Relaxed crystal structures

BiInNbTe5 (P63mc), relaxed in r2SCAN+rVV10:
{"group": "P6_3mc", "cell": {"a": 4.117, "c": 34.315}, "sites": [["Bi", "2b", "1/3", "2/3", 0], ["In", "2a", 0, 0, 0.121], ["Nb", "2a", 0, 0, 0.3054], ["Te", "2a", 0, 0, 0.4464], ["Te", "2b", "1/3", "2/3", 0.1664], ["Te", "2b", "1/3", "2/3", 0.353], ["Te", "2b", "1/3", "2/3", 0.5641], ["Te", "2b", "1/3", "2/3", 0.7583]]}

BiInNbTe5 (P3), relaxed in r2SCAN+rVV10:
{"group": "P3", "cell": {"a": 7.435, "c": 21.723}, "sites": [["Nb", "1a", 0, 0, 0], ["Nb", "3d", 0.5001, 0.0004, -0.0003], ["Te", "1b", "1/3", "2/3", 0.0816], ["Te", "3d", 0.8333, 0.1666, 0.0835], ["Te", "1c", "2/3", "1/3", 0.9175], ["Te", "3d", 0.1662, 0.8336, 0.9162], ["Te", "1a", 0, 0, 0.2455], ["Te", "1b", "1/3", "2/3", 0.2525], ["Te", "1c", "2/3", "1/3", 0.2635], ["In", "3d", 0.3092, -0.0163, 0.3211], ["Te", "3d", 0.6779, -0.009, 0.4122], ["Bi", "1b", "1/3", "2/3", 0.4958], ["In", "1a", 0, 0, 0.496], ["Te", "3d", 0.3392, 0.0148, 0.5748], ["Bi", "3d", 0.6653, -0.01, 0.6712], ["Te", "1a", 0, 0, 0.7533], ["Te", "1b", "1/3", "2/3", 0.7545], ["Te", "1c", "2/3", "1/3", 0.7483]]}

BiInNbTe5 (P3), relaxed in r2SCAN+rVV10:
{"group": "P3", "cell": {"a": 7.486, "c": 21.959}, "sites": [["Nb", "1a", 0, 0, 0], ["Nb", "3d", 0.4975, -0.0021, 0.0003], ["Te", "1b", "1/3", "2/3", 0.0832], ["Te", "3d", 0.8313, 0.1644, 0.0818], ["Te", "1c", "2/3", "1/3", 0.9203], ["Te", "3d", 0.1659, 0.8326, 0.9179], ["Te", "3d", 0.3373, 0.0015, 0.2513], ["In", "3d", 0.6682, -0.0057, 0.313], ["Te", "3d", 0.6822, 0.0483, 0.4364], ["Bi", "1b", "1/3", "2/3", 0.5013], ["In", "1a", 0, 0, 0.5015], ["Te", "3d", 0.331, 0.0072, 0.5834], ["Bi", "3d", 0.6659, -0.0074, 0.6774], ["Te", "1a", 0, 0, 0.7575], ["Te", "1b", "1/3", "2/3", 0.7584], ["Te", "1c", "2/3", "1/3", 0.7544]]}

BiInNbTe5 (P3), relaxed in r2SCAN+rVV10:
{"group": "P3", "cell": {"a": 7.496, "c": 43.08}, "sites": [["Nb", "1a", 0, 0, 0], ["Nb", "3d", 0.4993, -0.0012, 0.0001], ["Te", "1b", "1/3", "2/3", 0.0417], ["Te", "3d", 0.8335, 0.1666, 0.0415], ["Te", "1c", "2/3", "1/3", 0.9592], ["Te", "3d", 0.1665, 0.8333, 0.9581], ["Nb", "1a", 0, 0, 0.1578], ["Nb", "3d", 0.4982, -0.0009, 0.1578], ["Te", "1b", "1/3", "2/3", 0.2], ["Te", "3d", 0.8312, 0.1647, 0.1995], ["Te", "1c", "2/3", "1/3", 0.1164], ["Te", "3d", 0.1661, 0.8328, 0.1163], ["Te", "3d", 0.337, 0.0023, 0.286], ["In", "3d", 0.6672, -0.007, 0.3176], ["Te", "3d", 0.6674, 0.0413, 0.38], ["Bi", "1a", 0, 0, 0.4175], ["Bi", "1b", "1/3", "2/3", 0.4174], ["Te", "3d", 0.6662, 0.6254, 0.4549], ["In", "3d", 0.6666, 0.6743, 0.5174], ["Te", "3d", 0.6667, 0.0036, 0.5489], ["Te", "1a", 0, 0, 0.6225], ["Te", "1b", "1/3", "2/3", 0.6225], ["Te", "1c", "2/3", "1/3", 0.6224], ["Bi", "3d", 0.6667, 0.6702, 0.6627], ["Te", "3d", 0.6666, -0.001, 0.711], ["In", "1a", 0, 0, 0.7491], ["In", "1b", "1/3", "2/3", 0.7491], ["Te", "3d", 0.6669, 0.6662, 0.7872], ["Bi", "3d", 0.6665, -0.006, 0.8354], ["Te", "1a", 0, 0, 0.8761], ["Te", "1b", "1/3", "2/3", 0.8763], ["Te", "1c", "2/3", "1/3", 0.8747]]}

BiInNbTe5 (P1), relaxed in r2SCAN+rVV10:
{"group": "P1", "cell": {"a": 14.949, "b": 7.498, "c": 21.881, "alpha": 91.86, "beta": 90.14, "gamma": 120.12}, "sites": [["Nb", "1a", 0.029, 0.183, 0], ["Nb", "1a", 0.0287, 0.6825, 0.0007], ["Nb", "1a", 0.2577, 0.159, 0.0014], ["Nb", "1a", 0.2605, 0.6667, 0.0013], ["Nb", "1a", 0.4801, 0.136, 0.0015], ["Nb", "1a", 0.4779, 0.63, 0.0014], ["Nb", "1a", 0.7084, 0.1127, 0.0025], ["Nb", "1a", 0.7094, 0.6135, 0.0015], ["Te", "1a", 0.1763, 0.3398, 0.0875], ["Te", "1a", 0.1766, 0.8369, 0.0882], ["Te", "1a", 0.4148, 0.3266, 0.0881], ["Te", "1a", 0.4189, 0.8315, 0.0876], ["Te", "1a", 0.6552, 0.3193, 0.0884], ["Te", "1a", 0.6547, 0.8152, 0.0882], ["Te", "1a", 0.9112, 0.3212, 0.0686], ["Te", "1a", 0.9123, 0.8233, 0.0684], ["Te", "1a", 0.0836, 0.4807, 0.9146], ["Te", "1a", 0.0824, 0.977, 0.9144], ["Te", "1a", 0.3186, 0.4638, 0.916], ["Te", "1a", 0.3228, 0.9689, 0.9145], ["Te", "1a", 0.5606, 0.4578, 0.9146], ["Te", "1a", 0.5608, 0.9553, 0.9152], ["Te", "1a", 0.826, 0.4731, 0.9356], ["Te", "1a", 0.8258, 0.9744, 0.934], ["Te", "1a", 0.1838, 0.1101, 0.2514], ["Te", "1a", 0.6811, 0.1081, 0.2517], ["Te", "1a", 0.5151, 0.4411, 0.2543], ["Te", "1a", 1.0128, 0.4367, 0.248], ["Te", "1a", 0.3438, 0.765, 0.2544], ["Te", "1a", 0.8451, 0.7625, 0.2485], ["In", "1a", 0.3499, 1.108, 0.3149], ["In", "1a", 0.85, 1.1031, 0.3103], ["In", "1a", 0.0185, 0.7829, 0.3105], ["In", "1a", 0.5191, 0.7872, 0.3144], ["In", "1a", 0.1754, 0.4405, 0.3145], ["In", "1a", 0.6823, 0.4474, 0.3155], ["Te", "1a", 0.3614, 0.177, 0.4389], ["Te", "1a", 0.8602, 0.1713, 0.4345], ["Te", "1a", 0.4948, 0.7622, 0.4381], ["Te", "1a", 0.997, 0.759, 0.4348], ["Te", "1a", 0.2012, 0.4404, 0.438], ["Te", "1a", 0.7063, 0.4498, 0.4394], ["Bi", "1a", 0.1888, 0.7994, 0.5023], ["Bi", "1a", 0.6888, 0.8049, 0.5027], ["In", "1a", 0.0194, 0.1291, 0.5017], ["In", "1a", 0.5241, 0.1384, 0.5029], ["Te", "1a", 0.1886, 0.1475, 0.5851], ["Te", "1a", 0.6935, 0.1594, 0.5854], ["Te", "1a", 0.5244, 0.4714, 0.5862], ["Te", "1a", 1.0207, 0.4662, 0.5846], ["Te", "1a", 0.364, 0.815, 0.5848], ["Te", "1a", 0.8622, 0.819, 0.5856], ["Bi", "1a", 0.3609, 1.15, 0.6778], ["Bi", "1a", 0.8613, 1.1541, 0.6817], ["Bi", "1a", 0.0294, 0.8256, 0.6791], ["Bi", "1a", 0.5345, 0.8316, 0.679], ["Bi", "1a", 0.1917, 0.4903, 0.6776], ["Bi", "1a", 0.6937, 0.4934, 0.6825], ["Te", "1a", 0.0324, 0.1662, 0.7591], ["Te", "1a", 0.5301, 0.1646, 0.7593], ["Te", "1a", 0.1963, 0.832, 0.7583], ["Te", "1a", 0.6983, 0.8368, 0.7632], ["Te", "1a", 0.3673, 0.5039, 0.7553], ["Te", "1a", 0.8662, 0.5035, 0.7621]]}

In2Te3 (C2/m), no spin, relaxed in r2SCAN+rVV10:
{"group": "C2/m", "cell": {"a": 7.525, "b": 13.462, "c": 7.63, "beta": 109.02}, "sites": [["In", "8j", 0.1508, 0.1513, 0.3433], ["Te", "4i", 0.2949, 1, 0.1934], ["Te", "8j", 0.2479, 0.1552, 0.7429]]}

BiInNbTe5 (P1), relaxed in r2SCAN+rVV10:
{"group": "P1", "cell": {"a": 7.513, "b": 7.513, "c": 43.382, "alpha": 91.91, "beta": 86.91, "gamma": 120.13}, "sites": [["Nb", "1a", 0, 0, 0], ["Nb", "1a", 0.5012, -0.001, -0.0001], ["Nb", "1a", 0.0033, 0.5001, 0], ["Nb", "1a", 0.5003, 0.497, 0], ["Te", "1a", 0.3235, 0.6676, 0.0412], ["Te", "1a", 0.3221, 0.1668, 0.0412], ["Te", "1a", 0.8229, 0.6675, 0.0411], ["Te", "1a", 0.8227, 0.1682, 0.0412], ["Te", "1a", 0.682, 0.3308, 0.9586], ["Te", "1a", 0.6775, 0.8281, 0.9586], ["Te", "1a", 0.1798, 0.3305, 0.9582], ["Te", "1a", 0.1793, 0.8326, 0.9586], ["Nb", "1a", -0.0424, 0.0044, 0.1568], ["Nb", "1a", 0.4566, 0.0061, 0.1568], ["Nb", "1a", -0.0456, 0.5049, 0.1568], ["Nb", "1a", 0.4575, 0.5075, 0.1568], ["Te", "1a", 0.2759, 0.6743, 0.198], ["Te", "1a", 0.2801, 0.1765, 0.1982], ["Te", "1a", 0.7777, 0.6741, 0.1986], ["Te", "1a", 0.7786, 0.1721, 0.198], ["Te", "1a", 0.6342, 0.3373, 0.1155], ["Te", "1a", 0.6356, 0.8379, 0.1155], ["Te", "1a", 0.1348, 0.3372, 0.1157], ["Te", "1a", 0.135, 0.8365, 0.1155], ["Te", "1a", 0.0648, -0.0099, 0.2807], ["Te", "1a", 0.4066, 0.66, 0.2808], ["Te", "1a", 0.7347, 0.3319, 0.2808], ["Bi", "1a", 0.3906, -0.0025, 0.3205], ["Bi", "1a", 0.0589, 0.3292, 0.3205], ["Bi", "1a", 0.7229, 0.6617, 0.3215], ["Te", "1a", 0.7091, -0.001, 0.3692], ["Te", "1a", 0.0443, 0.6642, 0.3692], ["Te", "1a", 0.3744, 0.3289, 0.3681], ["Bi", "1a", 0.0298, 0.0006, 0.4163], ["Bi", "1a", 0.3629, 0.6675, 0.4164], ["Bi", "1a", 0.6969, 0.3337, 0.4164], ["Te", "1a", 0.3503, -0.003, 0.4567], ["Te", "1a", 0.0127, 0.3345, 0.4568], ["Te", "1a", 0.6888, 0.6729, 0.4562], ["Te", "1a", 0.3651, 0.3716, 0.524], ["Te", "1a", 0.6488, 0.9559, 0.5384], ["Te", "1a", 0.9445, 0.6602, 0.5384], ["In", "1a", 0.3169, 0.028, 0.551], ["In", "1a", 0.0124, 0.3325, 0.551], ["In", "1a", 0.6024, 0.941, 0.6049], ["In", "1a", 0.9073, 0.636, 0.6049], ["Te", "1a", 0.2704, 1.0121, 0.618], ["Te", "1a", 0.9741, 0.3084, 0.618], ["Te", "1a", 0.5549, 0.5977, 0.6321], ["Te", "1a", 0.9201, 0.9859, 0.7011], ["Te", "1a", 0.2466, 0.6521, 0.7018], ["Te", "1a", 0.5861, 0.313, 0.7018], ["In", "1a", 0.2397, 0.9858, 0.7332], ["In", "1a", 0.9088, 0.316, 0.7332], ["In", "1a", 0.5756, 0.6518, 0.7315], ["Te", "1a", 0.2304, 1.0042, 0.7957], ["Te", "1a", 0.9076, 0.3285, 0.7957], ["Te", "1a", 0.5545, 0.6507, 0.7944], ["Bi", "1a", 0.5516, 0.9952, 0.8399], ["Bi", "1a", 0.8832, 0.6635, 0.84], ["In", "1a", 0.2194, 0.3303, 0.837], ["Te", "1a", 0.8935, 1.018, 0.8771], ["Te", "1a", 0.2048, 0.643, 0.8769], ["Te", "1a", 0.5185, 0.3289, 0.8769]]}

BiInNbTe5 (P1), relaxed in r2SCAN+rVV10:
{"group": "P1", "cell": {"a": 7.473, "b": 7.477, "c": 22.002, "alpha": 93.05, "beta": 91.42, "gamma": 119.92}, "sites": [["Bi", "1a", 0, 0, 0], ["Bi", "1a", 0.0399, 0.3767, 0.1758], ["Bi", "1a", 0.3648, 0.0413, 0.1771], ["Bi", "1a", 0.7017, 0.7156, 0.1773], ["In", "1a", 0.2886, 0.9422, 0.8099], ["In", "1a", 0.331, 0.6664, 0.9997], ["In", "1a", 0.6273, 0.6223, 0.814], ["In", "1a", 0.9691, 0.2844, 0.8102], ["Nb", "1a", 0.4106, 0.7071, 0.4983], ["Nb", "1a", 0.4168, 0.2242, 0.4985], ["Nb", "1a", 0.8899, 0.6924, 0.4987], ["Nb", "1a", 0.9019, 0.2143, 0.4987], ["Te", "1a", 0.0219, 0.6839, 0.0825], ["Te", "1a", 0.0523, 0.0692, 0.2565], ["Te", "1a", 0.0552, 0.0181, 0.4206], ["Te", "1a", 0.0578, 0.5235, 0.416], ["Te", "1a", 0.0854, 0.059, 0.5788], ["Te", "1a", 0.0926, 0.5659, 0.581], ["Te", "1a", 0.2899, 0.2706, 0.7495], ["Te", "1a", 0.3568, 0.3631, 0.083], ["Te", "1a", 0.366, 0.0142, 0.9336], ["Te", "1a", 0.382, 0.7279, 0.2565], ["Te", "1a", 0.5542, 0.023, 0.4165], ["Te", "1a", 0.5536, 0.5212, 0.4129], ["Te", "1a", 0.5866, 0.0657, 0.5808], ["Te", "1a", 0.5882, 0.5653, 0.585], ["Te", "1a", 0.6178, 0.9332, 0.7498], ["Te", "1a", 0.6382, 0.5996, 0.9374], ["Te", "1a", 0.6724, 0.0149, 0.0826], ["Te", "1a", 0.7202, 0.3976, 0.2567], ["Te", "1a", 0.9407, 0.5979, 0.7495], ["Te", "1a", 0.9535, 0.3305, 0.9339]]}

BiInNbTe5 (P3), relaxed in r2SCAN+rVV10:
{"group": "P3", "cell": {"a": 7.63, "c": 21.495}, "sites": [["In", "1a", 0, 0, 0], ["Nb", "3d", 0.477, 0.9582, -0.0096], ["Te", "1b", "1/3", "2/3", 0.0838], ["Te", "3d", 0.8163, 0.1786, 0.0732], ["Te", "1c", "2/3", "1/3", 0.9225], ["Te", "3d", 0.1659, 0.8311, 0.9061], ["Te", "3d", 0.3384, 0.0016, 0.2466], ["In", "3d", 0.6697, -0.0051, 0.3071], ["Te", "3d", 0.6961, 0.0422, 0.4345], ["Bi", "1b", "1/3", "2/3", 0.4928], ["Nb", "1a", 0, 0, 0.4985], ["Te", "3d", 0.3108, -0.0041, 0.5761], ["Bi", "3d", 0.6669, -0.0015, 0.6722], ["Te", "1a", 0, 0, 0.7498], ["Te", "1b", "1/3", "2/3", 0.7518], ["Te", "1c", "2/3", "1/3", 0.7521]]}

BiInNbTe5 (P-1), relaxed in r2SCAN+rVV10:
{"group": "P-1", "cell": {"a": 7.525, "b": 7.524, "c": 43.494, "alpha": 90.99, "beta": 90.38, "gamma": 120.23}, "sites": [["Nb", "2i", 0.0083, 0.0117, 0.0792], ["Nb", "2i", 0.5094, 0.0134, 0.0788], ["Nb", "2i", 0.0086, 0.5123, 0.0788], ["Nb", "2i", 0.5087, 0.5124, 0.0787], ["Te", "2i", 0.3376, 0.6731, 0.0375], ["Te", "2i", 0.3365, 0.1719, 0.0377], ["Te", "2i", 0.8376, 0.6726, 0.0376], ["Te", "2i", 0.8381, 0.1721, 0.0377], ["Te", "2i", 0.3477, 0.6867, 0.1205], ["Te", "2i", 0.348, 0.1862, 0.1206], ["Te", "2i", 0.8457, 0.6828, 0.1207], ["Te", "2i", 0.8474, 0.1862, 0.1209], ["Te", "2i", 0.0461, 0.0337, 0.1964], ["Te", "2i", 0.3327, 0.6146, 0.2106], ["Te", "2i", 0.6308, 0.3205, 0.2095], ["In", "2i", 1.0074, 0.6908, 0.2228], ["In", "2i", 0.7018, 0.9938, 0.2228], ["In", "2i", 0.3133, 0.6091, 0.2769], ["In", "2i", 0.6173, 0.3046, 0.2761], ["Te", "2i", 0.9863, 0.6822, 0.2892], ["Te", "2i", 0.6907, 0.98, 0.2893], ["Te", "2i", 0.2796, 0.2705, 0.3042], ["Te", "2i", 0.9795, 0.9743, 0.3719], ["Te", "2i", 0.3185, 0.65, 0.3704], ["Te", "2i", 0.6555, 0.3134, 0.3704], ["Bi", "2i", 0.3293, 0.985, 0.4106], ["Bi", "2i", 0.9884, 0.3255, 0.4106], ["Bi", "2i", 0.6494, 0.6457, 0.4109], ["Te", "2i", 0.3185, 0.3168, 0.4592], ["Te", "2i", 0.6673, 0.9927, 0.4579], ["Te", "2i", 0.9944, 0.6658, 0.4579], ["Bi", "2i", 0.3352, 0.6647, 0.5]]}

BiInNbTe5 (P21/m), relaxed in r2SCAN+rVV10:
{"group": "P2_1/m", "cell": {"a": 7.447, "b": 43.336, "c": 7.45, "beta": 120.13}, "sites": [["Bi", "4f", 0.0132, 0.085, 0.1681], ["Bi", "4f", 0.3308, 0.5848, 0.4877], ["In", "4f", 0.3236, 0.5, 0.1768], ["In", "4f", 0.3615, 0.0892, 0.8601], ["Nb", "2e", 0.1719, 0.25, 0.7855], ["Nb", "2e", 0.1749, 0.25, 0.2856], ["Nb", "2e", 0.6712, 0.25, 0.286], ["Nb", "2e", 0.6738, 0.25, 0.7888], ["Te", "4f", 0.007, 0.2078, -0.0473], ["Te", "4f", 0.0055, 0.2084, 0.45], ["Te", "4f", 0.0102, 0.0376, 0.8328], ["Te", "4f", 0.0266, 0.122, 0.5275], ["Te", "4f", 0.3191, 0.6258, 0.1552], ["Te", "4f", 0.3316, 0.0375, 0.5099], ["Te", "4f", 0.3468, 0.1258, 0.1795], ["Te", "4f", 0.3649, 0.5411, 0.8659], ["Te", "4f", 0.4914, 0.7079, 0.5436], ["Te", "4f", 0.4953, 0.7078, 1.0469]]}
